Relaxed structures from a DFT study of an O vacancy holding one H in amorphous In-Ga-Zn oxide (In:Ga:Zn = 1:2:1)

They can include metastable forms and reference structures, such as a clean host or a free molecule. Learned potentials proposed many of the starting structures, and made any amorphous part.

A periodic cell (Ga36HIn18O98Zn18, charge +1), relaxed in HSE06:
171
Lattice="12.9293 0 0 0 12.9293 0 0 0 12.9293" pbc="T T T"
Zn 5.06 2.245 0.107
O 7.341 6.494 0.093
In 9.298 5.907 0.433
Zn 12.616 7.508 0.438
Ga 2.423 10.738 0.503
O 6.268 11.212 0.507
In 5.654 5.46 0.57
Ga 4.789 12.4 0.577
O 1.011 4.06 0.727
O 4.434 7.538 0.846
O 11.514 9.091 0.822
Ga 7.993 11.895 0.782
In 5.444 9.345 1.046
O 0.653 0.769 1.086
O 3.73 4.793 1.159
Ga 11.983 1.63 1.283
O 10.285 1.057 1.425
O 9.342 7.856 1.372
O 5.078 0.978 1.593
O 1.079 7.871 1.638
O 1.029 10.912 1.639
O 3.974 10.868 1.596
In 2.686 6.685 1.694
O 9.108 4.989 2.368
Ga 10.733 8.856 2.486
Ga 0.789 12.528 2.474
O 7.506 2.305 2.554
Ga 0.972 3.639 2.593
O 6.107 4.901 2.563
O 8.059 12.391 2.567
Zn 7.981 8.243 2.678
O 12.37 2.587 2.815
Zn 9.101 1.214 2.897
O 6.147 8.674 2.91
Zn 0.882 9.316 2.88
O 9.231 9.764 3.037
Ga 7.647 4.055 3.055
Ga 6.088 1.203 3.158
O 2.547 2.92 3.245
In 4.258 4.386 3.427
O 11.224 7.204 3.365
Zn 3.582 11.324 3.526
O 12.209 12.803 3.469
O 0.597 5.112 3.595
Ga 9.816 6.056 3.65
O 3.298 6.188 3.604
H 2.379 10.003 3.601
O 11.98 9.618 3.806
O 2.11 12.835 3.753
Ga 8.539 11.171 3.892
O 4.675 12.906 4.03
Ga 3.281 1.409 4.094
O 4.927 2.492 4.057
O 8.542 7.232 4.304
Ga 11.827 1.575 4.446
O 9.99 1.698 4.555
O 1.066 8.092 4.602
Ga 5.89 9.215 4.662
O 6.962 10.697 4.706
Ga 12.167 7.87 4.845
O 6.952 0.999 4.909
O 7.784 4.024 4.939
Zn 12.16 4.689 4.914
O 4.349 10.147 5.047
In 11.745 11.365 4.954
O 10.315 5.061 5.097
In 1.795 6.091 5.071
O 9.71 11.85 5.108
O 12.626 2.937 5.485
O 4.997 4.75 5.621
In 2.505 9.305 5.566
In 6.176 2.941 5.729
In 5.875 12.202 5.66
Zn 1.348 12.716 5.735
O 2.464 1.481 5.944
O 0.976 10.772 5.853
O 12.372 0.432 5.963
In 8.772 0.706 5.976
O 12.701 6.328 5.996
Ga 9.095 7.715 5.951
Ga 8.962 4.571 6.239
Zn 4.984 6.552 6.248
O 6.084 8.133 6.213
O 2.111 4.413 6.345
O 3.117 7.362 6.269
O 10.897 8.225 6.253
Ga 1.2 2.858 6.467
O 8.55 9.177 6.922
O 8.514 6.275 6.958
O 7.522 12.272 6.963
O 11.601 11.271 7.145
O 4.37 12.268 7.056
Zn 3.821 4.268 7.155
O 4.63 2.349 7.305
O 7.434 2.557 7.38
Ga 3.457 0.827 7.523
Ga 11.46 0.188 7.569
O 9.907 1.146 7.667
In 12.131 7.065 7.826
Ga 6.983 8.704 7.774
O 2.664 9.453 7.834
In 10.245 9.911 7.826
O 1.728 12.612 7.845
O 9.473 4.199 7.992
In 0.718 10.707 7.954
Zn 4.246 10.672 8.088
O 4.162 5.982 8.216
Ga 2.86 7.434 8.156
O 0.835 2.557 8.274
O 6.193 10.201 8.535
Ga 6.094 2.192 8.571
O 1.148 6.796 8.589
O 12.074 9.077 8.593
Ga 7.436 11.767 8.681
Ga 9.418 2.55 8.825
Ga 8.818 5.984 8.79
O 6.246 0.443 9.142
O 7.588 7.642 9.135
O 9.284 11.237 9.056
O 12.308 0.09 9.162
Ga 1.129 0.897 9.163
O 10.615 6.522 9.186
O 3.102 1.112 9.419
Zn 12.589 3.58 9.407
O 11.019 2.558 9.807
O 5.325 3.327 9.795
Zn 4.629 5.166 9.911
O 3.093 7.92 10.112
O 0.965 10.364 10.08
O 4.011 10.893 10.072
O 7.816 5.34 10.212
O 8.142 2.344 10.275
Zn 3.543 2.735 10.418
Ga 12.361 9.372 10.437
Ga 2.64 9.704 10.464
O 12.576 5.034 10.636
In 1.403 6.257 10.576
O 7.444 11.547 10.626
Ga 11.744 1.094 10.745
O 2.693 4.509 10.698
Zn 5.917 10.32 10.665
Zn 3.784 12.708 10.711
O 0.692 1.279 10.939
In 7.005 0.632 11.047
Ga 11.17 6.538 11.004
Ga 9.536 11.396 10.955
In 7.076 7.212 11.111
O 10.822 10.001 11.117
O 12.679 7.721 11.206
O 10.242 0.182 11.312
Ga 7.606 3.877 11.289
O 5.123 6.24 11.395
O 9.599 7.479 11.633
O 5.703 8.818 11.793
O 5.141 0.5 11.889
Ga 3.914 7.605 11.924
O 2.805 9.373 12.277
O 3.191 2.518 12.376
O 9.069 3.931 12.445
O 2.357 6.409 12.426
Zn 1.818 1.115 12.545
O 11.663 2.378 12.506
O 6.207 3.655 12.47
Zn 12.322 4.206 12.518
In 9.544 1.902 12.613
O 2.951 12.329 12.589
Ga 2.598 4.327 12.654
Ga 9.982 9.036 12.689
O 9.01 10.681 12.72
O 11.402 5.915 12.846
O 7.918 0.62 12.859

A periodic cell (Ga36HIn18O98Zn18, charge +1), relaxed in r2SCAN:
171
Lattice="12.9293 0 0 0 12.9293 0 0 0 12.9293" pbc="T T T"
Zn 4.996 2.166 0.035
O 6.24 11.2 0.335
In 5.575 5.324 0.36
Zn 12.535 7.514 0.457
Ga 4.736 12.35 0.48
In 9.339 5.919 0.562
Ga 2.468 10.626 0.644
O 4.495 7.421 0.705
O 0.923 4.107 0.773
Ga 7.913 11.945 0.753
O 0.686 0.636 1.016
O 11.416 9.06 0.973
In 5.453 9.299 0.964
O 3.681 4.671 1.052
Ga 12.05 1.562 1.262
O 10.336 0.993 1.406
O 9.138 7.896 1.365
O 5.071 0.91 1.54
O 1.116 7.896 1.483
In 2.688 6.635 1.561
O 4.045 10.769 1.672
O 1.175 10.77 1.924
O 7.539 2.294 2.422
O 6.101 4.913 2.386
O 9.151 4.939 2.411
Ga 0.845 12.498 2.483
Ga 0.926 3.666 2.633
Ga 10.512 8.8 2.585
O 7.87 12.437 2.564
Zn 9.134 1.247 2.848
O 12.403 2.523 2.798
Zn 7.854 8.177 2.785
Zn 0.579 9.158 2.813
Ga 7.612 4.036 2.947
O 6.079 8.738 2.869
Ga 6.184 1.108 3.061
O 9.036 9.76 3.148
O 2.514 2.946 3.258
In 4.238 4.394 3.299
O 11.097 7.139 3.412
O 3.232 6.175 3.497
Zn 3.745 11.467 3.478
O 12.26 12.778 3.472
O 0.488 5.114 3.649
O 2.207 12.813 3.706
O 4.974 2.513 3.842
Ga 9.753 5.917 3.822
O 11.792 9.559 3.856
Ga 8.327 11.216 3.938
O 4.759 0.052 4.1
Ga 3.333 1.445 4.067
O 8.462 7.14 4.319
Ga 11.882 1.574 4.436
O 10.048 1.758 4.489
O 0.983 8.122 4.473
Ga 5.72 9.312 4.594
O 3.971 9.903 4.573
O 7.089 1.067 4.838
O 7.746 4.079 4.809
O 6.739 10.841 4.826
Ga 12.058 7.834 4.881
In 11.651 11.363 4.936
Zn 12.102 4.657 5.039
In 1.782 6.063 5.04
O 9.599 11.901 5.069
O 10.25 4.957 5.286
O 12.719 2.914 5.465
In 6.111 3.002 5.542
O 4.871 4.753 5.604
In 2.359 9.252 5.631
Zn 1.293 12.7 5.643
O 0.889 10.775 5.724
O 2.47 1.431 5.886
In 5.916 12.517 5.882
O 12.316 0.404 5.963
In 8.879 0.82 5.952
O 12.698 6.364 5.999
Ga 8.839 7.662 6.005
O 6.119 8.143 5.996
Zn 4.969 6.611 6.148
O 3.039 7.327 6.238
O 10.743 8.114 6.308
O 2.141 4.426 6.405
Ga 8.769 4.408 6.351
Ga 1.275 2.84 6.489
O 4.969 1.607 6.837
O 8.285 6.157 6.944
O 8.396 9.152 6.977
O 4.303 11.882 7.021
O 11.524 11.209 7.103
O 7.575 12.639 7.183
O 7.357 2.963 7.259
Zn 3.802 4.478 7.319
Ga 3.451 0.562 7.367
Ga 11.446 0.131 7.597
O 9.975 1.231 7.717
O 1.715 12.534 7.737
Ga 6.72 8.72 7.816
O 2.456 9.42 7.804
In 10.23 9.736 7.787
In 12.102 6.998 7.873
In 0.659 10.681 7.937
O 9.558 4.237 8.08
H 4.941 8.696 8.101
Zn 4.38 10.334 8.148
O 4.317 6.217 8.178
Ga 2.885 7.508 8.181
Ga 5.985 2.255 8.29
O 0.929 2.498 8.273
O 1.164 6.741 8.568
O 12.109 9.057 8.622
Ga 8.729 5.982 8.741
O 6.494 10.366 8.721
Ga 7.765 11.707 8.698
O 4.772 3.584 8.927
Ga 9.719 2.639 8.971
Ga 1.197 0.815 9.089
O 7.527 7.609 9.099
O 9.513 11.167 9.09
O 12.372 12.904 9.146
O 3.15 1.134 9.201
O 10.467 6.678 9.184
O 6.005 0.772 9.312
Zn 5.417 5.369 9.561
Zn 0.116 3.572 9.698
O 11.337 2.568 9.837
O 7.517 5.217 9.989
Zn 3.309 2.9 10.144
O 3.026 8.005 10.136
O 0.99 10.422 10.139
O 4.116 10.912 10.069
Zn 4.315 12.859 10.186
O 8.413 2.423 10.387
Ga 12.388 9.429 10.466
In 1.272 6.303 10.576
Ga 2.686 9.832 10.562
O 7.646 11.832 10.608
Ga 11.894 1.044 10.749
O 1.932 4.207 10.652
O 12.356 5.157 10.651
Zn 6.123 10.467 10.765
O 0.824 1.188 10.891
Ga 11.083 6.597 11.001
Ga 9.619 11.452 11.01
In 7.053 0.883 11.068
In 7.207 7.31 11.126
O 12.623 7.769 11.249
O 10.882 10.041 11.247
O 10.376 0.195 11.332
O 5.148 6.225 11.258
Ga 7.765 4.021 11.39
O 9.511 7.55 11.65
O 5.142 0.441 11.841
Ga 3.896 7.515 11.8
O 5.915 8.858 11.785
O 3.206 2.504 12.185
O 6.158 3.481 12.15
O 2.414 6.269 12.304
O 2.908 9.343 12.338
Zn 1.941 0.956 12.468
O 11.768 2.366 12.514
O 9.26 3.971 12.461
Zn 12.216 4.252 12.524
In 9.639 1.891 12.569
Ga 2.429 4.195 12.59
O 7.434 5.985 12.7
Ga 9.948 9.095 12.738
O 8.994 10.733 12.752
O 2.933 12.222 12.75
O 7.95 0.689 12.889
O 11.365 5.994 12.906

A periodic cell (Ga36HIn18O98Zn18, charge +1), relaxed in HSE06:
171
Lattice="12.9293 0 0 0 12.9293 0 0 0 12.9293" pbc="T T T"
Zn 5.007 2.17 0.014
In 5.588 5.338 0.362
O 6.261 11.211 0.381
Zn 12.522 7.516 0.451
Ga 4.764 12.363 0.494
In 9.314 5.923 0.554
Ga 2.487 10.651 0.636
O 4.473 7.458 0.699
O 0.933 4.11 0.786
Ga 7.94 11.944 0.751
O 0.673 0.622 1.013
O 3.69 4.699 1.036
O 11.423 9.069 0.976
In 5.466 9.31 0.962
Ga 12.056 1.57 1.258
O 10.343 1.019 1.403
O 9.169 7.901 1.374
O 5.088 0.928 1.542
O 1.099 7.849 1.499
In 2.699 6.643 1.552
O 4.058 10.776 1.665
O 1.201 10.77 1.924
O 7.533 2.292 2.447
O 6.089 4.888 2.386
O 9.135 4.951 2.408
Ga 0.841 12.491 2.481
Ga 0.929 3.668 2.646
Ga 10.523 8.792 2.586
O 7.952 12.408 2.557
Zn 9.126 1.22 2.843
O 12.426 2.503 2.804
Zn 7.869 8.161 2.794
Zn 0.584 9.15 2.797
O 6.098 8.753 2.86
Ga 7.609 4.037 2.956
Ga 6.151 1.157 3.083
O 9.055 9.724 3.198
O 2.523 2.949 3.252
In 4.237 4.398 3.296
O 11.102 7.137 3.422
O 3.21 6.153 3.484
Zn 3.746 11.474 3.475
O 12.263 12.76 3.476
O 0.48 5.095 3.676
O 2.2 12.82 3.703
Ga 9.761 5.914 3.815
O 4.961 2.529 3.872
O 11.806 9.555 3.857
Ga 8.341 11.197 3.939
O 4.748 0.071 4.103
Ga 3.317 1.451 4.081
O 8.47 7.124 4.332
Ga 11.879 1.562 4.434
O 10.048 1.721 4.488
O 0.987 8.118 4.476
Ga 5.724 9.324 4.583
O 3.971 9.904 4.571
O 7.74 4.073 4.818
O 6.737 10.857 4.814
O 7.08 1.071 4.851
Ga 12.069 7.83 4.88
In 11.655 11.353 4.93
In 1.775 6.06 5.036
Zn 12.1 4.647 5.073
O 9.606 11.872 5.086
O 10.242 4.948 5.275
O 12.704 2.895 5.481
In 6.104 3.018 5.562
O 4.87 4.765 5.604
In 2.364 9.241 5.62
Zn 1.292 12.691 5.64
O 0.901 10.761 5.728
In 8.879 0.786 5.936
O 2.461 1.432 5.89
In 5.915 12.526 5.877
O 12.317 0.389 5.951
O 12.696 6.369 6.015
Ga 8.869 7.656 6.006
O 6.111 8.159 5.99
Zn 4.955 6.627 6.149
O 3.021 7.322 6.235
Ga 8.764 4.423 6.348
O 10.757 8.118 6.305
O 2.128 4.423 6.397
Ga 1.266 2.838 6.494
O 4.952 1.621 6.845
O 8.306 6.166 6.955
O 8.417 9.13 6.991
O 4.309 11.897 7.012
O 11.541 11.201 7.097
O 7.57 12.633 7.182
O 7.311 3.002 7.281
Zn 3.794 4.493 7.309
Ga 3.447 0.565 7.369
Ga 11.45 0.124 7.579
O 9.973 1.217 7.694
O 1.709 12.531 7.737
Ga 6.73 8.702 7.806
O 2.454 9.414 7.786
In 10.249 9.737 7.77
In 12.107 7.006 7.88
In 0.673 10.673 7.921
O 9.537 4.223 8.075
H 4.936 8.687 8.09
Zn 4.377 10.341 8.134
O 4.303 6.227 8.175
Ga 2.877 7.514 8.183
Ga 5.955 2.271 8.299
O 0.93 2.501 8.278
O 1.16 6.75 8.588
O 12.106 9.052 8.615
O 6.501 10.35 8.694
Ga 7.785 11.671 8.672
Ga 8.729 5.98 8.753
Ga 9.717 2.623 8.946
O 4.747 3.598 8.939
Ga 1.19 0.815 9.083
O 7.503 7.589 9.107
O 9.524 11.145 9.08
O 12.365 12.919 9.13
O 3.139 1.126 9.202
O 10.478 6.653 9.182
O 5.991 0.799 9.327
Zn 5.394 5.384 9.568
Zn 0.101 3.568 9.707
O 11.321 2.562 9.831
O 7.533 5.228 10.024
Zn 3.288 2.899 10.146
O 3.035 8.019 10.134
O 0.991 10.411 10.11
O 4.113 10.918 10.056
Zn 4.319 12.87 10.199
O 8.405 2.396 10.36
Ga 12.393 9.424 10.455
In 1.261 6.292 10.582
Ga 2.686 9.837 10.553
O 7.654 11.805 10.578
Ga 11.885 1.036 10.729
O 1.919 4.207 10.671
O 12.356 5.16 10.663
Zn 6.114 10.443 10.715
O 0.81 1.172 10.886
In 7.078 0.832 11.049
Ga 11.08 6.599 11.003
Ga 9.636 11.444 11.004
In 7.195 7.318 11.137
O 12.62 7.766 11.243
O 10.902 10.047 11.247
O 10.376 0.195 11.326
Ga 7.758 3.955 11.341
O 5.15 6.245 11.263
O 9.518 7.564 11.642
O 5.175 0.44 11.848
Ga 3.883 7.519 11.799
O 5.926 8.88 11.792
O 3.204 2.508 12.189
O 6.158 3.521 12.159
O 2.41 6.278 12.291
O 2.878 9.364 12.329
Zn 1.932 0.957 12.469
O 11.759 2.384 12.52
O 9.2 3.965 12.467
Zn 12.225 4.267 12.542
In 9.648 1.897 12.576
Ga 2.433 4.199 12.597
Ga 9.959 9.095 12.739
O 9.007 10.731 12.737
O 7.4 6.131 12.795
O 2.96 12.245 12.76
O 7.975 0.68 12.865
O 11.335 5.992 12.902
